Relaxed structures from a DFT study of a Ge vacancy near the interface of pseudomorphic Si0.75Ge0.25 on Si(001)

They can include metastable forms and reference structures, such as a clean host or a free molecule. Learned potentials proposed many of the starting structures, and made any amorphous part.

A periodic cell (Ge29Si210), relaxed in HSE06:
239
Lattice="12.174 0 0 0 12.174 0 0 0 32.9198" pbc="T T T"
Si 7.91 0.607 0.676
Si 11.56 1.863 0.684
Si 3.033 3.041 0.703
Si 6.674 4.296 0.68
Ge 10.337 5.48 0.707
Si 1.824 6.691 0.701
Si 5.463 7.934 0.695
Ge 9.116 9.141 0.703
Ge 0.625 10.315 0.682
Si 4.265 11.574 0.705
Si 6.101 6.119 2.046
Ge 0.009 0.033 2.08
Si 3.658 1.225 2.071
Ge 7.306 2.451 2.075
Si 10.965 3.639 2.101
Si 2.401 4.858 2.054
Si 9.745 7.316 2.113
Si 1.226 8.485 2.103
Si 4.851 9.747 2.075
Si 8.466 10.987 2.076
Ge 4.245 5.506 3.433
Si 7.904 6.721 3.432
Si 6.664 10.362 3.447
Si 1.864 0.62 3.458
Si 5.467 1.803 3.457
Si 9.159 3.036 3.473
Si 0.598 4.284 3.456
Si 11.574 7.9 3.469
Si 3.037 9.143 3.458
Ge 10.299 11.578 3.49
Si 6.089 0.006 4.832
Ge 8.528 4.888 4.849
Si 3.61 7.33 4.838
Si 7.286 8.53 4.781
Si 10.964 9.716 4.82
Si 2.47 10.984 4.814
Si 9.712 1.251 4.893
Ge 1.206 2.441 4.866
Ge 4.865 3.634 4.872
Si 0.001 6.087 4.853
Si 7.88 0.647 6.226
Si 10.377 5.48 6.249
Si 1.821 6.691 6.22
Ge 5.479 7.895 6.209
Ge 9.12 9.1 6.199
Ge 0.617 10.378 6.202
Si 4.267 11.615 6.195
Si 11.526 1.834 6.267
Si 3.029 3.051 6.282
Si 6.704 4.26 6.261
Si 12.165 0.027 7.63
Si 3.662 1.22 7.61
Si 7.289 2.446 7.62
Si 10.95 3.663 7.631
Si 2.428 4.883 7.615
Si 6.088 6.061 7.626
Si 9.709 7.27 7.61
Si 1.21 8.518 7.567
Ge 4.882 9.793 7.616
Ge 8.531 10.99 7.633
Si 1.838 0.604 8.958
Si 5.466 1.858 8.989
Si 9.114 3.042 8.987
Si 0.609 4.276 8.987
Si 4.265 5.448 8.98
Si 7.909 6.66 8.986
Ge 11.542 7.966 8.972
Ge 2.997 9.146 9.011
Si 6.705 10.367 9.037
Si 10.378 11.596 9.036
Si 1.263 2.426 10.299
Si 0.002 6.122 10.324
Ge 6.108 0.05 10.415
Si 9.732 1.244 10.37
Si 4.86 3.659 10.385
Si 8.484 4.842 10.359
Ge 3.651 7.254 10.409
Ge 7.312 8.499 10.409
Si 10.951 9.787 10.431
Si 2.368 10.987 10.39
Ge 11.62 1.828 11.725
Si 3.002 3.078 11.729
Ge 10.351 5.496 11.716
Si 7.974 0.646 11.805
Si 6.684 4.263 11.762
Si 1.763 6.668 11.764
Si 5.47 7.87 11.814
Si 9.15 9.148 11.807
Si 0.603 10.358 11.806
Ge 4.193 11.613 11.798
Si 7.462 2.514 13.137
Si 2.067 4.761 13.096
Si 9.678 7.283 13.15
Si 1.205 8.495 13.133
Si 0.036 0.017 13.179
Si 3.61 1.32 13.165
Ge 11.415 3.81 13.158
Si 5.963 6.023 13.171
Ge 4.853 9.726 13.196
Si 8.546 10.973 13.164
Ge 5.538 1.895 14.514
Si 9.357 3.138 14.5
Si 4.008 5.437 14.489
Si 7.841 6.659 14.519
Ge 11.603 7.679 14.546
Si 6.728 10.366 14.549
Si 10.401 11.496 14.52
Si 1.755 0.868 14.57
Si 2.958 9.181 14.558
Si 6.087 0.008 15.904
Ge 9.778 1.215 15.893
Si 4.814 3.718 15.906
Si 8.545 4.865 15.892
Si 3.588 7.317 15.888
Si 7.301 8.509 15.886
Si 10.986 9.642 15.905
Si 2.374 11.092 15.882
Si 1.091 2.809 15.976
Ge 0.15 5.613 15.965
Si 6.684 4.279 17.237
Si 5.455 7.909 17.23
Si 4.236 11.587 17.245
Si 7.896 0.618 17.272
Si 11.579 1.873 17.326
Si 3.022 3.091 17.3
Si 10.333 5.43 17.317
Si 1.848 6.663 17.322
Si 9.132 9.111 17.255
Si 0.601 10.363 17.259
Si 0.001 0.006 18.64
Si 3.627 1.226 18.624
Si 7.278 2.45 18.619
Si 6.092 6.102 18.615
Si 9.755 7.304 18.632
Si 1.206 8.528 18.623
Si 4.848 9.742 18.596
Si 8.518 10.953 18.612
Si 10.905 3.64 18.712
Si 2.473 4.886 18.71
Si 1.82 0.609 20.002
Si 5.458 1.836 19.984
Si 9.078 3.035 20.034
Si 0.6 4.271 20.015
Si 4.3 5.491 20.032
Si 7.915 6.703 19.984
Si 11.565 7.926 19.998
Si 3.04 9.131 19.981
Si 6.681 10.348 19.964
Si 10.333 11.574 19.986
Si 6.075 -0.001 21.336
Si 7.297 8.532 21.342
Si 9.714 1.208 21.369
Si 1.208 2.438 21.363
Si 4.877 3.652 21.374
Si 8.5 4.882 21.368
Si 12.17 6.101 21.366
Si 3.657 7.321 21.363
Si 10.948 9.752 21.353
Si 2.432 10.954 21.353
Si 7.891 0.6 22.721
Si 11.55 1.829 22.717
Si 3.037 3.049 22.719
Si 6.691 4.265 22.739
Si 10.338 5.488 22.718
Si 1.826 6.707 22.719
Si 5.48 7.927 22.72
Si 9.12 9.14 22.711
Si 0.602 10.355 22.714
Si 4.257 11.568 22.71
Si 12.166 0.006 24.078
Si 3.647 1.221 24.074
Si 7.301 2.432 24.084
Si 10.947 3.658 24.077
Si 2.429 4.878 24.078
Si 6.077 6.097 24.084
Si 9.729 7.314 24.075
Si 1.21 8.531 24.078
Si 4.868 9.75 24.08
Si 8.51 10.957 24.083
Si 1.819 0.617 25.436
Si 5.471 1.829 25.439
Si 9.126 3.044 25.441
Si 0.601 4.269 25.436
Si 4.252 5.487 25.44
Si 7.907 6.702 25.44
Si 11.556 7.921 25.436
Si 3.038 9.141 25.436
Si 6.688 10.352 25.447
Si 10.34 11.571 25.439
Si 6.079 0.006 26.803
Si 9.736 1.223 26.805
Si 1.212 2.445 26.797
Si 4.863 3.658 26.796
Si 8.513 4.871 26.799
Si 12.164 6.094 26.798
Si 3.643 7.314 26.796
Si 7.299 8.525 26.803
Si 10.95 9.746 26.8
Si 2.429 10.967 26.797
Si 7.904 0.615 28.161
Si 11.563 1.836 28.163
Si 3.039 3.053 28.158
Si 6.686 4.264 28.16
Si 10.338 5.48 28.158
Si 1.819 6.706 28.157
Si 5.471 7.916 28.155
Si 9.124 9.139 28.162
Si 0.605 10.356 28.157
Si 4.252 11.574 28.163
Si 0.001 0.009 29.518
Si 3.646 1.229 29.524
Si 7.293 2.439 29.524
Si 10.951 3.66 29.527
Si 2.43 4.881 29.517
Si 6.072 6.089 29.518
Si 9.728 7.306 29.515
Si 1.215 8.532 29.519
Si 4.866 9.742 29.513
Si 8.516 10.966 29.523
Si 1.823 0.617 30.884
Si 5.468 1.835 30.892
Si 9.119 3.046 30.882
Si 0.611 4.272 30.881
Si 4.249 5.487 30.888
Si 7.896 6.702 30.872
Si 11.558 7.914 30.867
Si 3.048 9.132 30.879
Si 6.685 10.357 30.878
Si 10.347 11.581 30.876
Si 6.081 0.005 32.248
Si 9.739 1.226 32.249
Si 1.216 2.446 32.246
Si 8.489 4.873 32.227
Si 0.014 6.105 32.236
Si 7.269 8.522 32.231
Si 10.949 9.742 32.209
Si 2.47 10.968 32.23
Si 4.851 3.662 32.254
Si 3.643 7.311 32.257

A periodic cell (Ge59Si420, charge +2), relaxed in HSE06:
479
Lattice="12.174 12.174 0 -12.174 12.174 0 0 0 32.9198" pbc="T T T"
Si -0.611 1.855 0.69
Ge -1.832 5.475 0.713
Si 1.829 6.684 0.707
Si -6.705 7.926 0.704
Si 5.469 7.927 0.704
Ge -3.054 9.135 0.712
Ge 9.12 9.134 0.712
Ge 0.63 10.308 0.689
Si -7.903 11.565 0.713
Si 4.269 11.565 0.714
Si -4.258 12.773 0.686
Si 7.913 12.773 0.685
Si -0.61 14.029 0.692
Si -9.136 15.205 0.708
Si 3.037 15.205 0.711
Si -5.494 16.462 0.687
Si 6.678 16.461 0.688
Ge -1.83 17.648 0.713
Si 1.83 18.856 0.707
Ge 0.631 22.48 0.689
Ge 0.013 0.025 2.085
Si -1.206 3.632 2.104
Si 2.405 4.849 2.057
Si -6.068 6.11 2.053
Si 6.107 6.11 2.051
Si -2.423 7.31 2.12
Si 1.23 8.478 2.109
Si -7.316 9.738 2.086
Si 4.856 9.739 2.086
Si -3.703 10.979 2.087
Si 8.469 10.979 2.086
Ge 0.014 12.199 2.087
Si -8.513 13.389 2.078
Si 3.659 13.388 2.081
Ge -4.862 14.619 2.082
Ge 7.308 14.617 2.082
Si -1.204 15.806 2.107
Si 2.405 17.023 2.06
Si -2.422 19.483 2.119
Si 1.233 20.65 2.109
Ge 4.249 5.496 3.435
Si -4.263 6.711 3.437
Ge 4.248 17.67 3.439
Si -4.262 18.884 3.436
Si -3.011 3.029 3.476
Si 0.602 4.275 3.458
Si -0.594 7.894 3.478
Si -9.131 9.134 3.467
Si 3.04 9.136 3.466
Si -5.504 10.352 3.462
Si 6.668 10.353 3.461
Ge -1.868 11.568 3.5
Ge 10.305 11.569 3.496
Si -10.308 12.784 3.465
Si 1.865 12.783 3.47
Si -6.704 13.969 3.46
Si 5.468 13.968 3.465
Si -3.009 15.203 3.48
Si 0.603 16.449 3.462
Si -0.591 20.066 3.477
Si 3.61 7.318 4.839
Si -4.878 8.516 4.792
Si 7.295 8.517 4.787
Si -1.202 9.707 4.834
Si -9.705 10.974 4.822
Si 2.467 10.972 4.827
Si -6.084 12.176 4.839
Si 6.086 12.173 4.844
Si 3.613 19.492 4.847
Si -1.2 21.882 4.826
Ge 1.21 2.434 4.868
Ge -3.642 4.879 4.854
Si 0.005 6.076 4.856
Si -2.452 13.418 4.899
Si 9.718 13.418 4.894
Ge 1.21 14.608 4.872
Ge -7.303 15.799 4.875
Ge 4.868 15.799 4.88
Ge -3.639 17.054 4.857
Si 0.006 18.252 4.86
Si 1.823 6.68 6.224
Ge -6.689 7.879 6.213
Ge 5.48 7.882 6.204
Ge -3.042 9.078 6.212
Ge 0.62 10.366 6.229
Si -7.911 11.616 6.199
Si 4.258 11.612 6.208
Si -4.287 12.814 6.225
Si 7.885 12.816 6.224
Si 1.823 18.856 6.23
Ge -3.038 21.252 6.202
Ge 0.621 22.543 6.221
Si -0.642 1.826 6.27
Si 3.031 3.048 6.283
Si -1.79 5.464 6.252
Si -0.639 13.999 6.277
Si 3.029 15.222 6.291
Si -5.466 16.424 6.266
Si 6.708 16.427 6.266
Si -1.786 17.64 6.258
Si -0.003 0.029 7.641
Si -1.217 3.65 7.638
Si 2.432 4.876 7.622
Si -2.451 7.241 7.626
Si 1.21 8.49 7.588
Ge -7.29 9.788 7.603
Ge 4.879 9.777 7.607
Ge -3.638 10.978 7.624
Ge 8.538 10.974 7.612
Si 0 12.2 7.649
Si -8.515 13.398 7.617
Si 3.654 13.397 7.625
Si -4.866 14.612 7.622
Si 7.3 14.614 7.622
Si -1.213 15.824 7.644
Si 2.429 17.052 7.629
Si -6.091 18.226 7.625
Si 6.087 18.221 7.639
Si -2.45 19.424 7.624
Si 1.207 20.676 7.586
Si 0.616 4.264 8.996
Si 4.263 5.442 8.987
Si -4.258 6.64 8.994
Ge -0.619 7.911 9.01
Ge 3 9.131 9.016
Si -5.47 10.354 9.018
Si 6.711 10.355 9.004
Si -1.796 11.571 9.031
Si 10.376 11.575 9.024
Si -10.34 12.806 8.983
Si 1.833 12.801 8.997
Si -6.696 14.026 8.979
Si 5.475 14.031 8.983
Si -3.046 15.2 9
Si 9.124 15.205 8.995
Si 0.616 16.44 9.008
Si 4.262 17.617 8.994
Si -4.268 18.819 8.976
Ge -0.615 20.095 9.013
Ge 3.007 21.317 9.004
Si 1.256 2.453 10.352
Si -3.677 4.827 10.377
Si 0.036 6.063 10.392
Ge 3.66 7.246 10.429
Ge -4.856 8.499 10.388
Ge 7.315 8.501 10.375
Si -1.217 9.756 10.419
Si -9.805 10.996 10.375
Si 2.376 10.981 10.381
Ge -6.062 12.212 10.395
Ge 6.114 12.201 10.377
Si -2.44 13.382 10.372
Si 9.719 13.385 10.36
Si 1.255 14.626 10.364
Si -7.295 15.82 10.374
Si 4.865 15.82 10.387
Si -3.685 17.014 10.353
Si 0.027 18.252 10.39
Ge 3.657 19.443 10.415
Si -1.225 21.948 10.424
Ge -0.589 1.797 11.725
Si 3.052 3.059 11.741
Ge -1.854 17.679 11.738
Ge -1.827 5.5 11.761
Si 1.797 6.649 11.822
Si -6.678 7.872 11.8
Si 5.503 7.872 11.801
Si -3.029 9.152 11.786
Si 9.134 9.159 11.784
Si 0.609 10.333 11.777
Ge -7.973 11.571 11.781
Ge 4.22 11.581 11.766
Si -4.215 12.795 11.795
Si 7.949 12.804 11.789
Ge -0.581 13.963 11.751
Si 3.044 15.233 11.765
Si -5.481 16.427 11.753
Si 6.684 16.434 11.759
Si 1.808 18.85 11.799
Si 0.618 22.523 11.781
Si 1.249 8.512 13.135
Si 8.521 10.971 13.15
Si -4.841 14.627 13.123
Si 7.317 14.629 13.124
Si -2.479 19.508 13.142
Si 1.233 20.705 13.132
Ge -1.181 3.614 13.224
Si 2.463 4.819 13.186
Si -2.474 7.323 13.156
Ge -7.295 9.716 13.197
Ge 4.882 9.714 13.185
Si -3.637 10.961 13.161
Si 0.017 12.125 13.17
Si 12.162 12.166 13.174
Si 3.61 13.419 13.151
Si -8.567 13.459 13.167
Ge -1.217 15.829 13.179
Si 2.444 17.043 13.156
Si -6.067 18.235 13.154
Si 6.091 18.239 13.167
Si 4.274 5.491 14.524
Si -4.274 6.703 14.535
Ge -0.604 7.908 14.51
Si -1.809 11.53 14.522
Si 10.346 11.542 14.517
Si 1.832 12.747 14.523
Si -10.357 12.777 14.503
Ge -6.682 13.999 14.526
Ge 5.474 14.018 14.529
Si -3.078 15.235 14.543
Si 9.083 15.259 14.539
Si 0.646 16.429 14.527
Si 4.253 17.672 14.53
Si -4.268 18.873 14.531
Ge -0.625 20.114 14.514
Si 3.005 21.312 14.549
Si 0.704 4.146 14.603
Si 3.025 9.108 14.559
Si -5.436 10.356 14.557
Si 6.733 10.361 14.554
Si -3.668 4.893 15.914
Si 3.663 7.298 15.909
Si -4.861 8.524 15.911
Si 7.314 8.523 15.903
Si -1.213 9.744 15.938
Si 2.444 10.947 15.905
Si -9.762 10.994 15.927
Si -6.085 12.149 15.926
Si 6.104 12.166 15.918
Ge -2.449 13.378 15.914
Ge 9.747 13.407 15.879
Ge 1.23 14.59 15.923
Si -7.341 15.846 15.892
Si 4.864 15.871 15.925
Si -3.684 17.048 15.904
Ge 0.006 18.239 15.933
Si 3.642 19.492 15.916
Si -1.233 21.94 15.926
Ge 0.043 6.01 15.96
Si -0.623 1.831 17.328
Si 3.037 3.069 17.285
Si -1.859 5.475 17.298
Si 1.87 6.719 17.313
Si -6.696 7.923 17.267
Si 5.486 7.923 17.265
Si -3.043 9.129 17.283
Si 9.127 9.126 17.279
Si 0.617 10.363 17.28
Si -7.917 11.553 17.271
Si 4.268 11.564 17.275
Si -4.292 12.763 17.306
Si 7.898 12.779 17.32
Si -0.617 14 17.318
Si 3.075 15.231 17.303
Si -5.505 16.437 17.288
Si 6.69 16.458 17.281
Si -1.868 17.631 17.298
Si 1.854 18.873 17.311
Si 0.6 22.52 17.277
Si 2.406 4.874 18.649
Si -6.091 6.103 18.645
Si 6.08 6.097 18.635
Si -7.311 9.734 18.643
Si 4.873 9.741 18.637
Si 8.522 10.948 18.647
Si -12.135 12.175 18.639
Si -8.56 13.38 18.61
Si 3.666 13.39 18.642
Si -4.886 14.61 18.638
Si 7.301 14.626 18.64
Si -2.441 19.476 18.642
Si 1.221 20.7 18.648
Si -1.197 3.679 18.651
Si -2.434 7.315 18.653
Si 1.222 8.543 18.651
Si -3.659 10.946 18.656
Si 0.001 12.174 18.657
Si -1.233 15.824 18.661
Si 2.442 17.043 18.664
Si 0.607 4.272 20.034
Si 4.271 5.468 20.002
Si -4.264 6.705 20.006
Si -0.604 7.919 20.006
Si -9.132 9.134 20.011
Si 3.05 9.141 20.007
Si -5.487 10.343 20.007
Si 6.692 10.347 20.009
Si -1.829 11.562 20.009
Si 10.341 11.581 19.996
Si -10.342 12.787 20.025
Si 1.834 12.788 20.005
Si -6.716 14.018 19.988
Si 5.482 14.001 20.012
Si -3.059 15.214 20.013
Si 9.128 15.202 20.004
Si 0.603 16.439 20.009
Si 4.266 17.658 20.015
Si -4.266 18.872 20.005
Si -0.611 20.086 19.999
Si 1.216 2.438 21.378
Si -3.643 4.876 21.357
Si -0.002 6.104 21.38
Si 3.642 7.304 21.357
Si -4.875 8.524 21.374
Si 7.301 8.522 21.366
Si -1.219 9.741 21.371
Si -9.735 10.954 21.376
Si 2.439 10.964 21.369
Si -6.106 12.176 21.351
Si 6.092 12.176 21.367
Si -2.443 13.388 21.367
Si 9.743 13.392 21.371
Si 1.216 14.611 21.365
Si -7.313 15.825 21.37
Si 4.874 15.829 21.369
Si -3.661 17.044 21.365
Si -0.002 18.265 21.368
Si 3.651 19.481 21.372
Si -1.209 21.918 21.354
Si -0.61 1.828 22.736
Si 3.04 3.048 22.737
Si -1.828 5.483 22.731
Si 1.827 6.702 22.734
Si -6.698 7.913 22.732
Si 5.474 7.908 22.722
Si -3.047 9.133 22.73
Si 9.131 9.138 22.718
Si 0.61 10.352 22.726
Si -7.914 11.569 22.733
Si 4.263 11.57 22.728
Si -4.274 12.786 22.718
Si 7.914 12.78 22.731
Si -0.612 14.002 22.724
Si 3.042 15.221 22.726
Si -5.481 16.435 22.729
Si 6.703 16.43 22.723
Si -1.83 17.654 22.723
Si 1.823 18.873 22.729
Si 0.606 22.524 22.728
Si -0.002 0 24.092
Si -1.219 3.657 24.092
Si 2.432 4.875 24.093
Si -6.083 6.085 24.085
Si 6.082 6.087 24.086
Si -2.439 7.308 24.091
Si 1.216 8.529 24.09
Si -7.304 9.74 24.09
Si 4.867 9.738 24.082
Si -3.661 10.96 24.084
Si 8.524 10.956 24.089
Si -0.004 12.178 24.086
Si -8.524 13.394 24.092
Si 3.651 13.395 24.086
Si -4.874 14.607 24.086
Si 7.308 14.608 24.088
Si -1.22 15.828 24.084
Si 2.434 17.045 24.086
Si -2.434 19.482 24.08
Si 1.215 20.698 24.089
Si 4.26 5.48 25.45
Si -0.611 7.916 25.449
Si -9.132 9.134 25.447
Si 3.043 9.135 25.447
Si 6.694 10.344 25.444
Si -1.832 11.571 25.445
Si 1.824 12.787 25.445
Si -6.697 14.001 25.45
Si 5.478 14 25.445
Si -3.045 15.217 25.445
Si 0.607 16.438 25.446
Si 4.262 17.65 25.443
Si -4.26 18.872 25.442
Si -0.612 20.088 25.448
Si -3.044 3.042 25.451
Si 0.607 4.265 25.452
Si -4.261 6.694 25.45
Si -5.481 10.348 25.451
Si 10.347 11.566 25.453
Si -10.35 12.786 25.451
Si 1.216 2.439 26.811
Si -3.656 4.867 26.811
Si -0.003 6.091 26.812
Si 3.65 7.308 26.805
Si -4.869 8.521 26.808
Si 7.305 8.521 26.805
Si -1.221 9.744 26.806
Si -9.74 10.96 26.808
Si 2.434 10.962 26.805
Si -6.09 12.174 26.809
Si 6.084 12.172 26.804
Si -2.437 13.395 26.81
Si 9.738 13.393 26.814
Si 1.216 14.613 26.807
Si -7.305 15.827 26.808
Si 4.869 15.825 26.805
Si -3.655 17.042 26.804
Si -0.003 18.262 26.808
Si 3.653 19.479 26.801
Si -1.218 21.913 26.81
Si -0.608 1.83 28.174
Si 3.045 3.047 28.17
Si -1.83 5.475 28.17
Si 1.826 6.701 28.167
Si -6.697 7.91 28.162
Si 5.478 7.911 28.162
Si -3.045 9.134 28.169
Si 9.129 9.132 28.169
Si 0.609 10.352 28.164
Si -7.916 11.568 28.171
Si 4.258 11.568 28.168
Si -4.265 12.784 28.168
Si 7.907 12.781 28.168
Si -0.608 14.005 28.17
Si 3.045 15.22 28.166
Si -5.481 16.434 28.168
Si 6.691 16.431 28.17
Si -1.83 17.649 28.166
Si 1.827 18.872 28.164
Si 0.61 22.523 28.167
Si -1.219 3.654 29.538
Si 2.436 4.875 29.527
Si 6.078 6.085 29.525
Si -2.442 7.302 29.524
Si 1.22 8.528 29.526
Si -7.302 9.735 29.52
Si 4.872 9.736 29.519
Si -3.654 10.961 29.53
Si 8.52 10.959 29.53
Si -12.169 12.175 29.527
Si 0.004 12.177 29.525
Si -8.522 13.396 29.532
Si 3.652 13.396 29.53
Si -4.876 14.607 29.531
Si 7.297 14.605 29.531
Si -1.219 15.828 29.535
Si 2.436 17.047 29.524
Si 6.077 18.258 29.526
Si -2.441 19.474 29.523
Si 1.222 20.698 29.526
Si 0.616 4.266 30.89
Si 4.255 5.481 30.897
Si -4.273 6.696 30.881
Si -0.611 7.909 30.875
Si -9.12 9.125 30.887
Si 3.053 9.126 30.886
Si -5.484 10.35 30.886
Si 6.69 10.35 30.886
Si -1.823 11.575 30.883
Si 10.351 11.573 30.884
Si -10.346 12.783 30.893
Si 1.828 12.784 30.891
Si -6.7 14.002 30.9
Si 5.473 14.001 30.9
Si -3.05 15.213 30.89
Si 9.122 15.213 30.891
Si 0.616 16.439 30.888
Si 4.255 17.654 30.896
Si -4.272 18.87 30.881
Si -0.61 20.081 30.874
Si -3.682 4.866 32.235
Si 0.019 6.099 32.243
Si -4.901 8.515 32.239
Si 7.273 8.515 32.239
Si -1.221 9.736 32.217
Si -9.698 10.96 32.237
Si 2.475 10.961 32.237
Si -3.68 17.04 32.235
Si 0.02 18.271 32.242
Si -1.221 21.908 32.217
Si 1.22 2.438 32.252
Si 3.649 7.305 32.264
Si -6.087 12.171 32.256
Si 6.085 12.171 32.256
Si -2.431 13.393 32.257
Si 9.742 13.392 32.257
Si 1.22 14.612 32.252
Si -7.318 15.828 32.261
Si 4.855 15.827 32.262
Si 3.649 19.478 32.265
